Relaxed surfaces of Li2CdSiS4 (Pmn21)

Miller indices refer to the conventional cell with roughly a = 7.6 Å, b = 6.8 Å, c = 6.3 Å. A slab's termination, or an adsorbate's site, needn't be the most stable one. Unless it was free, the lattice is the bulk crystal's, which may come from another functional.

A (010) slab (4 Cd, 8 Li, 16 S and 4 Si atoms), relaxed in r2SCAN:
32
Lattice="6.3442 0 0 0 7.6565 0 0 0 25.6662" pbc="T T F"
S 0.754 1.715 7.108
S 0.754 5.941 7.108
Li 3.082 1.891 7.496
Li 3.082 5.765 7.496
S 4.287 0 8.13
Si 0.096 0 8.178
Cd 0.127 3.828 8.406
S 3.883 3.828 8.617
S 0.708 0 10.234
Cd 3.257 0 10.454
Si 3.244 3.828 10.655
S 1.12 3.828 10.751
Li 0.086 1.868 11.644
Li 0.086 5.789 11.644
S 4.003 2.123 11.69
S 4.003 5.533 11.69
S 0.831 1.705 13.976
Li 3.258 1.961 14.022
Li 3.258 5.696 14.022
S 0.831 5.952 13.976
S 4.292 0 14.915
Si 0.072 0 15.011
Cd 0.085 3.828 15.212
S 3.88 3.828 15.432
S 0.711 0 17.049
Cd 3.299 0 17.261
S 1.115 3.828 17.536
Si 3.268 3.828 17.489
Li 6.254 1.937 18.17
Li 6.254 5.72 18.17
S 3.926 2.113 18.558
S 3.926 5.544 18.558

A (120) slab (8 Cd, 16 Li, 32 S and 8 Si atoms), relaxed in r2SCAN:
64
Lattice="6.3442 0 0 0 16.7559 0 0 0 27.8304" pbc="T T F"
S 0.772 15.873 7.205
Li 3.091 16.386 7.482
S 3.847 1.872 7.611
Cd 6.194 1.243 8.1
S 0.741 12.761 8.637
S 4.279 14.808 8.79
Si 0.088 14.751 8.885
Li 3.078 12.816 9.028
Si 3.293 2.675 9.517
S 1.125 2.734 9.612
S 3.971 4.616 9.758
Li 6.312 4.808 9.877
S 0.763 8.998 10.326
Li 3.105 9.27 10.613
Cd 0.109 11.421 10.719
S 0.691 15.695 10.72
S 3.87 11.518 10.852
Cd 3.258 15.757 10.936
S 4.005 1.426 11.137
Li 0.108 1.296 11.318
Li 3.298 5.62 11.818
S 0.871 5.938 11.796
S 4.309 7.799 11.962
Si 0.099 7.919 12.028
Si 3.244 12.355 12.715
S 1.12 12.424 12.819
Li 0.092 14.585 12.813
S 4.005 14.337 12.942
Li 3.284 2.237 13.344
S 0.84 2.054 13.496
Cd 0.088 4.524 13.764
S 3.885 4.511 13.935
S 0.713 8.746 13.896
Cd 3.26 8.733 14.066
S 4.012 11.203 14.335
Li 0.112 11.02 14.487
S 0.833 15.676 14.889
S 4.292 0.833 15.011
Li 3.264 15.428 15.018
Si 0.072 0.902 15.115
Si 3.271 5.339 15.803
S 1.137 5.458 15.868
S 4.043 7.319 16.034
Li 0.126 7.638 16.012
Li 3.28 11.961 16.513
S 0.833 11.832 16.693
Cd 0.086 14.256 16.894
S 0.698 1.739 16.979
Cd 3.281 1.836 17.112
S 3.863 14.318 17.11
Li 6.277 3.987 17.217
S 3.935 4.259 17.505
Li 3.14 8.449 17.954
S 0.799 8.641 18.072
S 4.297 10.523 18.219
Si 0.121 10.582 18.314
Li 6.25 0.441 18.802
Si 3.26 15.262 18.946
S 1.107 15.205 19.041
S 3.913 0.497 19.194
Cd 3.022 12.014 19.73
S 0.675 11.386 20.219
Li 6.263 13.627 20.348
S 3.944 14.14 20.625

A (110) slab (6 Cd, 12 Li, 24 S and 6 Si atoms), relaxed in r2SCAN:
48
Lattice="6.3442 0 0 0 10.2418 0 0 0 28.5632" pbc="T T F"
S 3.821 0.121 7.164
S 0.773 7.647 7.635
Li 3.105 8.176 7.751
Cd 6.172 9.94 7.809
S 3.95 3.392 8.364
Li 6.286 3.601 8.461
Si 3.277 1.468 8.737
S 1.11 1.559 8.813
S 4.288 7.086 9.489
Si 0.081 7.139 9.584
Li 3.274 4.961 10.025
S 0.835 5.204 10.015
S 3.992 0.774 10.658
Li 0.091 0.731 10.882
S 0.689 8.576 11.047
Cd 3.257 8.63 11.227
Cd 0.064 4.474 12.35
S 3.859 4.566 12.383
Li 3.285 2.202 12.525
S 0.849 2.066 12.755
Li 0.095 8.086 13.363
S 4.013 7.882 13.556
Si 3.254 5.917 13.908
S 1.128 6.03 14.033
S 4.3 1.35 14.53
Si 0.082 1.463 14.655
S 0.841 9.74 15.008
Li 3.267 9.535 15.2
S 4.021 5.314 15.808
Li 0.113 5.178 16.038
S 0.687 2.814 16.18
Cd 3.236 2.906 16.213
Cd 0.085 8.992 17.337
S 3.861 9.046 17.516
Li 3.263 6.649 17.682
S 0.82 6.606 17.905
S 4.008 2.176 18.549
Li 0.102 2.419 18.538
Si 3.253 0.241 18.979
S 1.116 0.294 19.074
S 4.282 5.821 19.751
Si 0.105 5.911 19.826
Li 3.114 3.779 20.102
S 0.778 3.988 20.199
Cd 3 7.681 20.755
Li 6.277 9.445 20.812
S 3.945 9.975 20.929
S 0.649 7.259 21.399

A (230) slab (12 Cd, 24 Li, 48 S and 12 Si atoms), relaxed in r2SCAN with the first 50 atoms held:
96
Lattice="6.3442 0 0 0 26.6962 0 0 0 28.0274" pbc="T T F"
Li 0.056 1.027 11.083
Li 3.228 5.502 11.127
Si 3.224 12.225 11.142
Li 3.228 18.909 11.092
S 3.975 14.224 11.165
S 0.803 18.706 11.219
Cd 0.058 21.168 11.217
S 1.097 12.29 11.251
S 3.845 21.241 11.341
S 0.673 8.749 12.785
Cd 3.23 8.822 12.909
S 3.975 11.284 12.906
S 4.269 17.7 12.874
Li 3.228 2.267 13.043
Li 0.056 11.081 13.034
S 0.803 15.766 12.961
Si 0.052 17.765 12.983
Li 0.056 24.488 12.999
Li 3.228 15.556 13.078
Si 3.224 22.279 13.093
S 3.975 24.278 13.116
S 0.803 2.064 13.17
Cd 0.058 4.526 13.168
S 1.097 22.344 13.202
S 3.845 4.599 13.292
S 0.673 18.803 14.736
S 4.269 1.058 14.825
Si 0.052 1.123 14.934
Li 0.056 7.846 14.95
Cd 3.23 18.876 14.86
S 3.975 21.339 14.857
S 0.803 25.82 14.912
Si 3.224 5.637 15.044
Li 3.228 12.321 14.994
Li 0.056 21.135 14.985
Li 3.228 25.611 15.029
S 3.975 7.636 15.067
S 0.803 12.118 15.121
Cd 0.058 14.58 15.119
S 1.097 5.702 15.153
S 3.845 14.654 15.243
S 0.673 2.161 16.687
Cd 3.23 2.234 16.811
S 3.975 4.697 16.808
S 4.269 11.113 16.776
Li 0.056 4.493 16.936
S 0.803 9.178 16.862
Si 0.052 11.177 16.885
Li 0.056 17.9 16.901
Li 3.228 22.376 16.945
S 0.73 25.166 7.241
S 3.793 1.259 7.351
Li 3.044 25.714 7.465
Cd 6.137 0.675 7.891
S 4.24 24.29 8.933
S 0.698 22.222 8.986
Si 0.048 24.23 9.03
Si 3.236 2.262 9.162
S 3.892 4.223 9.188
S 0.754 8.539 9.221
S 1.067 2.302 9.253
Li 6.231 4.373 9.259
S 3.778 11.252 9.316
Li 3.087 8.993 9.399
Li 3.026 22.355 9.411
Cd 6.136 10.745 9.827
S 0.656 25.342 10.766
S 3.956 1.206 10.913
S 4.274 7.644 10.924
S 0.814 5.685 11.039
Si 0.065 7.67 11.042
Cd 3.225 25.472 10.967
Li 6.29 14.387 11.219
Li 3.118 9.016 16.808
Si 3.238 15.732 16.986
S 3.986 17.718 16.988
S 1.102 15.758 17.103
S 0.784 22.196 17.115
Cd 0.053 24.627 17.061
S 3.829 24.757 17.262
Cd 2.964 12.657 18.201
Li 6.198 1.048 18.617
Li 6.259 14.41 18.628
S 0.606 12.151 18.711
S 3.926 14.863 18.806
Li 3.059 19.029 18.769
S 0.72 19.179 18.84
S 4.239 21.1 18.775
Si 0.064 21.14 18.865
S 3.87 1.18 19.041
Si 3.22 25.869 18.997
S 1.067 25.809 19.094
Cd 2.965 22.727 20.136
Li 6.216 24.384 20.562
S 0.621 22.143 20.676
S 3.902 24.932 20.787
